Relaxed structures from a DFT study of Ti substituting for Cu at the Σ5 (310)[001] symmetric tilt grain boundary in θ-CuAl2

They can include metastable forms and reference structures, such as a clean host or a free molecule. Learned potentials proposed many of the starting structures, and made any amorphous part.

A periodic cell (Al112Cu55Ti), relaxed in r2SCAN with the first 28 atoms held:
168
Lattice="9.5995 0 0 -2.3999 9.4891 0 0 0 26.7024" pbc="T T T"
Cu 1.197 1.057 0
Cu 3.603 1.057 0
Cu 5.996 1.057 0
Cu 8.403 1.057 0
Al 0 3.394 0
Al 4.8 3.394 0
Al 2.4 5.23 0
Al 7.2 5.23 0
Al 0 6.384 0
Al 4.8 6.384 0
Al 2.4 8.301 0
Al 7.2 8.301 0
Al 0 8.804 1.514
Al 4.8 8.804 1.514
Al 2.4 2.554 1.641
Al 7.2 2.554 1.641
Cu -1.173 4.744 1.987
Cu 1.174 4.744 1.987
Cu 3.627 4.744 1.987
Cu 5.973 4.744 1.987
Cu -1.173 4.744 24.716
Cu 1.174 4.744 24.716
Cu 3.627 4.744 24.716
Cu 5.973 4.744 24.716
Al 2.4 2.554 25.062
Al 7.2 2.554 25.062
Al 0 8.804 25.188
Al 4.8 8.804 25.188
Al -0.01 0.726 2.239
Al 4.795 0.733 2.244
Al 2.382 6.947 2.266
Al 7.174 6.945 2.271
Al -0.033 3.11 3.507
Al 4.774 3.113 3.516
Al -0.022 6.308 3.603
Al 4.78 6.296 3.617
Cu -1.232 8.555 3.775
Cu 1.163 8.567 3.779
Cu 3.572 8.55 3.79
Cu 5.96 8.566 3.793
Al 2.359 1.303 4.066
Al 7.156 1.306 4.069
Al 2.372 4.491 4.21
Al 7.17 4.487 4.207
Al -0.046 0.593 5.448
Al 2.314 6.935 5.374
Al 7.101 6.928 5.366
Al 4.758 0.59 5.452
Cu 1.141 2.823 5.704
Cu 3.544 2.819 5.729
Cu 5.943 2.833 5.741
Cu 8.335 2.817 5.727
Al -0.114 5.073 5.971
Al 4.693 5.081 5.998
Al -0.088 8.282 6.028
Al 4.702 8.276 6.059
Al 2.329 1.192 7.278
Al 7.115 1.179 7.292
Al 2.289 4.417 7.294
Al 7.069 4.412 7.343
Cu 1.06 6.646 7.584
Cu 3.463 6.646 7.633
Cu 5.838 6.634 7.63
Cu -1.362 6.692 7.578
Al -0.067 2.485 7.937
Al 2.3 8.866 7.87
Al 7.062 8.887 7.873
Al 4.722 2.565 7.973
Al -0.294 4.967 8.932
Al 4.546 4.979 9.27
Al -0.131 8.139 9.261
Al 4.683 8.162 9.323
Cu 1.115 0.886 9.542
Cu 3.503 0.859 9.509
Cu 5.916 0.926 9.55
Cu 8.305 0.915 9.556
Al 2.302 3.131 9.636
Al 7.073 3.199 9.738
Al 7.006 6.336 9.84
Al 2.271 6.407 9.836
Cu 0.886 4.759 10.943
Al 4.688 2.509 11.005
Al -0.112 2.513 11.087
Al 7.159 8.727 11.086
Al 2.337 8.822 11.137
Cu 8.183 4.731 11.431
Cu 5.817 4.75 11.395
Al -0.003 6.952 11.713
Al 7.181 0.718 11.84
Al 2.364 0.892 11.846
Al 4.592 6.883 11.791
Ti 3.074 4.526 11.857
Al 0.33 4.414 13.222
Cu -1.209 8.44 13.332
Cu 6.009 8.421 13.324
Cu 1.184 8.535 13.343
Al 0.028 1.166 13.357
Al 4.821 1.21 13.42
Al 7.547 3.121 13.45
Al 7.173 6.097 13.36
Cu 3.628 8.563 13.41
Al 5.007 3.902 13.451
Al 2.451 6.404 13.713
Al 2.489 2.936 13.978
Al 7.274 0.712 14.912
Al 2.406 0.525 14.993
Al -0.009 6.977 14.999
Al 4.918 6.993 15.053
Cu -1.122 4.75 15.261
Cu 3.678 4.797 15.31
Cu 1.288 4.786 15.407
Cu 6.121 4.776 15.379
Al 0.057 2.547 15.618
Al 2.438 8.78 15.631
Al 7.199 8.772 15.618
Al 4.858 2.566 15.763
Al 2.472 6.403 16.881
Al 7.277 6.38 16.882
Al 2.452 3.177 16.978
Al 7.294 3.217 16.98
Cu 1.242 0.918 17.195
Cu 3.642 0.914 17.211
Cu 6.057 0.949 17.175
Cu 8.446 0.948 17.179
Al 0.05 8.171 17.45
Al 4.848 8.212 17.473
Al 0.047 5.008 17.583
Al 4.873 5.009 17.582
Al 0.043 2.569 18.747
Al 4.84 2.571 18.754
Al 2.447 8.894 18.848
Al 7.241 8.893 18.84
Cu -1.153 6.66 19.103
Cu 1.246 6.659 19.105
Cu 3.648 6.659 19.092
Cu 6.047 6.668 19.109
Al 2.437 1.193 19.443
Al 7.245 1.21 19.429
Al 2.441 4.418 19.357
Al 7.246 4.42 19.367
Al 0.038 5.081 20.71
Al 4.837 5.084 20.707
Al 0.034 8.284 20.669
Al 4.833 8.295 20.659
Cu 1.235 2.838 20.977
Cu 3.632 2.843 20.973
Cu 6.035 2.839 20.98
Cu 8.432 2.843 20.98
Al 0.028 0.604 21.253
Al 4.828 0.604 21.253
Al 2.432 6.939 21.334
Al 7.231 6.938 21.338
Al 2.423 4.502 22.492
Al 7.221 4.503 22.494
Al 2.428 1.309 22.626
Al 7.231 1.311 22.632
Cu -1.175 8.568 22.918
Cu 1.217 8.563 22.926
Cu 3.626 8.568 22.915
Cu 6.017 8.564 22.923
Al 0.012 6.308 23.09
Al 4.815 6.307 23.091
Al 0.019 3.119 23.19
Al 4.816 3.119 23.19
Al 2.414 6.949 24.433
Al 7.212 6.947 24.433
Al 0.009 0.732 24.461
Al 4.81 0.729 24.461

A slab (Al112Cu55Ti, net moment 1.2 μB), relaxed in r2SCAN with the first 28 atoms held:
168
Lattice="9.5995 0 0 -2.3999 9.4891 0 0 0 38.23" pbc="T T F"
Cu -1.171 4.779 16.171
Cu 1.175 4.779 16.171
Cu 3.628 4.779 16.171
Cu 5.974 4.779 16.171
Al 2.402 2.585 16.505
Al 7.201 2.585 16.505
Al 0.002 8.845 16.641
Al 4.801 8.845 16.641
Al 0.002 6.408 18.136
Al 4.801 6.408 18.136
Cu 1.198 1.093 18.152
Cu 3.605 1.093 18.152
Cu 5.998 1.093 18.152
Cu 8.405 1.093 18.152
Al 0.002 3.423 18.158
Al 4.801 3.423 18.158
Al 2.402 5.254 18.166
Al 7.201 5.254 18.166
Al 2.402 8.339 18.163
Al 7.201 8.339 18.163
Al 0.002 8.835 19.67
Al 4.801 8.835 19.67
Al 2.402 2.576 19.808
Al 7.201 2.576 19.808
Cu -1.171 4.767 20.154
Cu 1.176 4.767 20.154
Cu 3.628 4.767 20.154
Cu 5.975 4.767 20.154
Ti 1.279 4.81 6.239
Al 7.162 0.054 6.507
Al 2.36 0.564 6.501
Al -0.211 7.124 6.512
Al 4.697 6.871 6.558
Cu 3.673 4.721 6.842
Cu 6.021 4.733 6.816
Cu -1.17 4.754 6.784
Al 0.039 2.512 7.034
Al 4.749 2.563 7.122
Al 2.268 8.802 7.08
Al 7.258 8.839 7.11
Al 7.217 3.179 8.305
Al 2.332 3.258 8.331
Al 2.403 6.352 8.271
Al 7.208 6.378 8.264
Cu 5.992 0.961 8.595
Cu 8.39 0.971 8.592
Cu 1.19 1.003 8.721
Cu 3.585 1.008 8.694
Al 0.099 5.092 8.874
Al 4.802 8.215 8.942
Al 4.827 5.054 9.047
Al -0.004 8.293 8.975
Al -0.014 2.662 10.146
Al 4.805 2.601 10.175
Al 2.416 8.928 10.273
Al 7.191 8.926 10.284
Cu -1.171 6.678 10.509
Cu 1.218 6.704 10.535
Cu 3.611 6.695 10.54
Cu 6.031 6.695 10.535
Al 7.222 4.442 10.726
Al 2.408 4.453 10.765
Al 2.39 1.233 10.92
Al 7.202 1.23 10.861
Al 0.009 5.141 12.141
Al 4.818 5.138 12.149
Al 0.012 8.31 12.117
Al 4.813 8.323 12.103
Cu 1.202 2.901 12.41
Cu 3.602 2.896 12.41
Cu 6.007 2.89 12.399
Cu 8.402 2.891 12.388
Al 0.004 0.643 12.689
Al 4.807 0.645 12.688
Al 2.417 6.975 12.772
Al 7.218 6.973 12.762
Al 2.401 4.547 13.947
Al 7.202 4.543 13.938
Al 2.401 1.352 14.064
Al 7.206 1.357 14.062
Cu -1.194 8.601 14.364
Cu 1.203 8.601 14.368
Cu 3.608 8.607 14.362
Cu 6 8.602 14.364
Al 0.002 6.341 14.544
Al 4.8 6.343 14.543
Al 0.001 3.159 14.626
Al 4.803 3.155 14.628
Al 0.001 0.771 15.907
Al 4.799 0.771 15.908
Al 2.402 6.984 15.89
Al 7.201 6.985 15.891
Al 0 0.747 20.407
Al 4.8 0.748 20.407
Al 2.4 6.971 20.433
Al 7.199 6.971 20.433
Al 0.005 3.138 21.676
Al 4.804 3.138 21.676
Al 0.001 6.319 21.791
Al 4.801 6.32 21.791
Cu -1.194 8.579 21.954
Cu 1.198 8.579 21.957
Cu 3.605 8.58 21.953
Cu 5.999 8.58 21.958
Al 2.403 1.326 22.243
Al 7.203 1.327 22.243
Al 2.401 4.529 22.381
Al 7.201 4.529 22.381
Al 0.004 0.616 23.63
Al 4.804 0.616 23.63
Al 2.408 6.954 23.565
Al 7.207 6.954 23.566
Cu 1.206 2.858 23.893
Cu 3.603 2.861 23.892
Cu 6.006 2.859 23.893
Cu 8.403 2.862 23.892
Al 0.005 5.106 24.183
Al 4.805 5.106 24.183
Al 0.003 8.297 24.218
Al 4.803 8.297 24.217
Al 2.409 1.218 25.434
Al 7.209 1.218 25.433
Al 2.407 4.423 25.536
Al 7.206 4.424 25.535
Cu -1.19 6.673 25.813
Cu 1.208 6.673 25.809
Cu 3.61 6.674 25.813
Cu 6.007 6.673 25.809
Al 2.409 8.913 26.049
Al 7.209 8.913 26.05
Al 0.008 2.602 26.123
Al 4.807 2.602 26.123
Al 0.01 5.012 27.339
Al 4.81 5.011 27.339
Al 0.014 8.229 27.45
Al 4.813 8.228 27.451
Cu 1.216 0.977 27.672
Cu 3.608 0.976 27.67
Cu 6.016 0.976 27.671
Cu 8.407 0.976 27.67
Al 2.407 3.21 27.944
Al 7.207 3.211 27.943
Al 2.406 6.375 28.047
Al 7.206 6.375 28.047
Al 0.007 2.525 29.246
Al 4.807 2.525 29.246
Al 2.415 8.835 29.19
Al 7.214 8.835 29.19
Cu -1.187 4.747 29.589
Cu 1.203 4.747 29.588
Cu 3.612 4.747 29.589
Cu 6.003 4.747 29.588
Al 2.412 0.63 29.931
Al 7.212 0.629 29.931
Al 0.008 6.981 29.864
Al 4.807 6.982 29.864
Al 2.408 6.386 31.03
Al 7.208 6.387 31.028
Al 2.411 3.05 31.089
Al 7.211 3.05 31.088
Cu -1.2 8.52 31.42
Cu 1.221 8.519 31.419
Cu 3.6 8.519 31.42
Cu 6.021 8.52 31.419
Al 0.011 1.198 31.632
Al 4.811 1.197 31.631
Al 0.013 3.913 31.704
Al 4.812 3.912 31.704

A slab (Al112Cu55Ti), relaxed in r2SCAN with the first 28 atoms held:
168
Lattice="9.5995 0 0 -2.3999 9.4891 0 0 0 38.23" pbc="T T F"
Cu -1.171 4.779 16.171
Cu 1.175 4.779 16.171
Cu 3.628 4.779 16.171
Cu 5.974 4.779 16.171
Al 2.402 2.585 16.505
Al 7.201 2.585 16.505
Al 0.002 8.845 16.641
Al 4.801 8.845 16.641
Al 0.002 6.408 18.136
Al 4.801 6.408 18.136
Cu 1.198 1.093 18.152
Cu 3.605 1.093 18.152
Cu 5.998 1.093 18.152
Cu 8.405 1.093 18.152
Al 0.002 3.423 18.158
Al 4.801 3.423 18.158
Al 2.402 5.254 18.166
Al 7.201 5.254 18.166
Al 2.402 8.339 18.163
Al 7.201 8.339 18.163
Al 0.002 8.835 19.67
Al 4.801 8.835 19.67
Al 2.402 2.576 19.808
Al 7.201 2.576 19.808
Cu -1.171 4.767 20.154
Cu 1.176 4.767 20.154
Cu 3.628 4.767 20.154
Cu 5.975 4.767 20.154
Al 7.119 0.453 6.295
Al 8.97 2.368 6.323
Al 0.043 9.233 6.351
Al 4.971 7.026 6.492
Al 0.449 6.622 6.587
Cu 6.079 4.748 6.733
Cu 3.715 4.794 6.726
Cu -1.119 4.74 6.79
Cu 1.211 4.214 6.933
Al 4.945 2.553 7.012
Al 2.553 8.642 7.096
Al 7.065 8.786 7.07
Ti 1.19 1.379 8.123
Al 2.508 6.249 8.331
Al 7.256 6.371 8.254
Al 7.279 3.227 8.386
Cu 3.631 0.939 8.459
Cu 6.016 0.95 8.617
Cu 8.373 1.005 8.594
Al 2.804 3.401 8.551
Al 4.816 8.244 8.947
Al -0.034 8.261 8.891
Al 0.02 5.018 9.043
Al 4.924 5.07 9.003
Al 7.271 9.017 10.143
Al 4.875 2.572 10.168
Al 2.388 8.929 10.231
Al -0.049 2.556 10.253
Cu -1.191 6.724 10.533
Cu 1.207 6.713 10.509
Cu 6.037 6.72 10.536
Cu 3.629 6.707 10.564
Al 2.355 1.29 10.71
Al 7.231 4.446 10.763
Al 7.196 1.197 10.888
Al 2.422 4.527 10.934
Al -0.014 5.128 12.136
Al 4.809 8.313 12.121
Al 0.005 8.383 12.065
Al 4.827 5.142 12.176
Cu 3.598 2.844 12.386
Cu 1.201 2.883 12.443
Cu 5.999 2.891 12.412
Cu 8.392 2.876 12.438
Al -0.008 0.627 12.657
Al 4.806 0.625 12.658
Al 2.402 6.97 12.77
Al 7.222 6.977 12.773
Al 7.198 4.548 13.947
Al 2.402 4.531 13.951
Al 7.195 1.341 14.076
Al 2.405 1.351 14.068
Cu 1.194 8.596 14.343
Cu -1.193 8.614 14.35
Cu 3.599 8.6 14.369
Cu 6 8.604 14.357
Al -0.009 6.342 14.534
Al 0 3.152 14.648
Al 4.798 3.152 14.626
Al 4.803 6.347 14.553
Al -0.002 0.762 15.911
Al 4.792 0.761 15.905
Al 2.392 6.987 15.89
Al 7.202 6.99 15.883
Al 0 0.748 20.407
Al 4.8 0.747 20.407
Al 2.401 6.971 20.433
Al 7.2 6.97 20.433
Al 0.005 3.138 21.676
Al 4.806 3.138 21.676
Al 0.002 6.319 21.792
Al 4.801 6.319 21.793
Cu -1.194 8.579 21.953
Cu 1.199 8.579 21.958
Cu 3.606 8.58 21.954
Cu 5.999 8.579 21.957
Al 2.404 1.326 22.242
Al 7.203 1.326 22.244
Al 2.403 4.529 22.381
Al 7.202 4.527 22.38
Al 0.005 0.616 23.63
Al 4.805 0.616 23.631
Al 2.41 6.954 23.566
Al 7.209 6.953 23.565
Cu 1.208 2.858 23.892
Cu 3.604 2.861 23.892
Cu 6.007 2.859 23.894
Cu 8.404 2.861 23.892
Al 0.006 5.106 24.184
Al 4.806 5.106 24.185
Al 0.004 8.297 24.217
Al 4.805 8.297 24.218
Al 2.41 1.218 25.433
Al 7.209 1.218 25.434
Al 2.408 4.423 25.535
Al 7.208 4.423 25.536
Cu -1.189 6.674 25.813
Cu 1.209 6.673 25.809
Cu 3.611 6.674 25.814
Cu 6.009 6.673 25.81
Al 0.008 2.6 26.122
Al 4.808 2.602 26.123
Al 2.41 8.913 26.05
Al 7.21 8.913 26.051
Al 0.011 5.01 27.339
Al 4.812 5.011 27.34
Al 0.014 8.228 27.451
Al 4.813 8.228 27.452
Cu 1.216 0.976 27.673
Cu 3.608 0.977 27.67
Cu 6.016 0.977 27.671
Cu 8.408 0.976 27.67
Al 2.408 3.21 27.944
Al 7.208 3.21 27.945
Al 2.408 6.375 28.047
Al 7.208 6.376 28.048
Al 0.009 2.524 29.248
Al 4.808 2.524 29.247
Al 2.414 8.836 29.191
Al 7.214 8.836 29.192
Cu -1.186 4.746 29.589
Cu 1.205 4.746 29.588
Cu 3.614 4.746 29.589
Cu 6.004 4.747 29.59
Al 2.412 0.631 29.933
Al 7.212 0.629 29.932
Al 0.008 6.982 29.864
Al 4.808 6.981 29.866
Al 2.408 6.386 31.029
Al 7.208 6.386 31.03
Al 7.214 3.048 31.09
Al 2.413 3.05 31.092
Cu -1.2 8.519 31.422
Cu 1.221 8.519 31.419
Cu 3.6 8.518 31.422
Cu 6.02 8.519 31.42
Al 0.011 1.197 31.634
Al 4.812 1.196 31.632
Al 0.015 3.912 31.706
Al 4.815 3.91 31.705

A slab (Al112Cu55Ti), relaxed in r2SCAN with the first 28 atoms held:
168
Lattice="9.5995 0 0 -2.3999 9.4891 0 0 0 38.23" pbc="T T F"
Cu -1.171 4.779 16.171
Cu 1.175 4.779 16.171
Cu 3.628 4.779 16.171
Cu 5.974 4.779 16.171
Al 2.402 2.585 16.505
Al 7.201 2.585 16.505
Al 0.002 8.845 16.641
Al 4.801 8.845 16.641
Al 0.002 6.408 18.136
Al 4.801 6.408 18.136
Cu 1.198 1.093 18.152
Cu 3.605 1.093 18.152
Cu 5.998 1.093 18.152
Cu 8.405 1.093 18.152
Al 0.002 3.423 18.158
Al 4.801 3.423 18.158
Al 2.402 5.254 18.166
Al 7.201 5.254 18.166
Al 2.402 8.339 18.163
Al 7.201 8.339 18.163
Al 0.002 8.835 19.67
Al 4.801 8.835 19.67
Al 2.402 2.576 19.808
Al 7.201 2.576 19.808
Cu -1.171 4.767 20.154
Cu 1.176 4.767 20.154
Cu 3.628 4.767 20.154
Cu 5.975 4.767 20.154
Al 2.415 0.142 6.514
Al 7.215 0.141 6.515
Al 0.013 6.917 6.588
Al 4.814 6.917 6.587
Cu -1.175 4.749 6.792
Cu 1.205 4.749 6.79
Cu 3.625 4.749 6.791
Cu 6.005 4.749 6.789
Al 2.416 8.764 7.135
Al 7.216 8.763 7.136
Al 0.014 2.617 7.182
Al 4.813 2.616 7.181
Al 2.412 3.214 8.348
Al 7.211 3.214 8.348
Al 2.416 6.343 8.286
Al 7.215 6.343 8.287
Cu 1.217 0.978 8.626
Cu 3.607 0.978 8.626
Cu 6.017 0.978 8.625
Cu 8.407 0.978 8.626
Al 0.019 5.066 9.022
Al 4.819 5.065 9.021
Al 0.014 8.247 8.974
Al 4.814 8.247 8.974
Al 0.006 2.603 10.166
Al 4.806 2.602 10.165
Al 2.413 8.931 10.274
Al 7.213 8.93 10.275
Cu -1.188 6.697 10.547
Cu 1.219 6.698 10.547
Cu 3.612 6.697 10.545
Cu 6.019 6.698 10.547
Al 2.414 4.451 10.759
Al 7.213 4.45 10.758
Al 2.409 1.224 10.879
Al 7.208 1.224 10.879
Al 0.01 5.127 12.142
Al 4.809 5.127 12.141
Al 0.01 8.323 12.115
Al 4.81 8.323 12.114
Cu 1.207 2.884 12.4
Cu 3.604 2.885 12.402
Cu 6.007 2.884 12.4
Cu 8.403 2.885 12.403
Al 0.004 0.636 12.688
Al 4.805 0.636 12.688
Al 2.413 6.973 12.777
Al 7.212 6.973 12.778
Al 2.4 4.538 13.942
Al 7.199 4.538 13.943
Al 2.404 1.349 14.064
Al 7.204 1.35 14.065
Cu -1.193 8.602 14.369
Cu 1.201 8.598 14.369
Cu 3.607 8.601 14.368
Cu 6.001 8.599 14.368
Al 0.003 6.338 14.54
Al 4.803 6.337 14.538
Al 0.003 3.155 14.628
Al 4.803 3.155 14.628
Al -0.003 0.769 15.909
Al 4.798 0.769 15.908
Al 2.403 6.984 15.893
Al 7.202 6.984 15.892
Al 0.002 0.748 20.406
Al 4.8 0.75 20.405
Al 2.402 6.972 20.433
Al 7.2 6.973 20.433
Al 0 3.136 21.676
Al 4.8 3.14 21.679
Al -0.003 6.318 21.797
Al 4.798 6.321 21.789
Cu -1.196 8.58 21.962
Cu 1.198 8.579 21.951
Cu 3.604 8.584 21.962
Cu 5.996 8.58 21.95
Al 2.4 1.329 22.244
Al 7.198 1.33 22.247
Al 2.402 4.529 22.379
Al 7.2 4.532 22.382
Al -0.001 0.624 23.62
Al 4.802 0.621 23.63
Al 2.408 6.956 23.566
Al 7.207 6.954 23.577
Cu 1.198 2.87 23.889
Cu 3.598 2.861 23.893
Cu 5.997 2.873 23.901
Cu 8.393 2.861 23.896
Al -0.008 5.107 24.197
Al 4.799 5.117 24.181
Al 0.002 8.29 24.217
Al 4.799 8.292 24.222
Al 2.397 1.223 25.426
Al 7.184 1.21 25.421
Al 2.408 4.427 25.526
Al 7.203 4.421 25.565
Cu -1.186 6.649 25.837
Cu 1.206 6.685 25.8
Cu 3.593 6.665 25.827
Cu 5.998 6.675 25.807
Al 2.395 8.915 26.049
Al 7.187 8.897 26.02
Al -0.017 2.616 26.12
Al 4.784 2.631 26.133
Al 0.052 5.015 27.419
Al 4.792 5.031 27.359
Al -0.006 8.236 27.423
Al 4.779 8.224 27.449
Cu 1.178 0.943 27.628
Cu 8.385 0.977 27.649
Cu 3.587 0.999 27.657
Cu 5.993 0.991 27.66
Al 2.338 3.202 27.957
Al 7.21 3.215 27.973
Al 7.212 6.357 28.038
Al 2.373 6.386 28.088
Al 7.158 8.823 29.185
Al 2.423 8.884 29.219
Al -0.04 2.389 29.348
Al 4.788 2.546 29.254
Cu 3.611 4.767 29.642
Cu 5.994 4.777 29.587
Cu 8.388 4.741 29.692
Al 2.373 0.576 29.822
Al 7.192 0.69 29.916
Ti 1.21 4.693 29.898
Al 4.731 7.027 29.866
Al 0.029 7.114 29.92
Al 7.188 6.459 30.979
Al 7.141 3.064 31.15
Al 2.399 6.593 31.204
Al 2.51 2.796 31.297
Cu 5.93 8.46 31.442
Cu -1.277 8.633 31.428
Cu 3.559 8.683 31.467
Cu 1.169 8.757 31.508
Al 4.861 1.368 31.726
Al 4.783 4.065 31.726
Al 9.243 1.114 31.872
Al -0.011 3.674 31.952
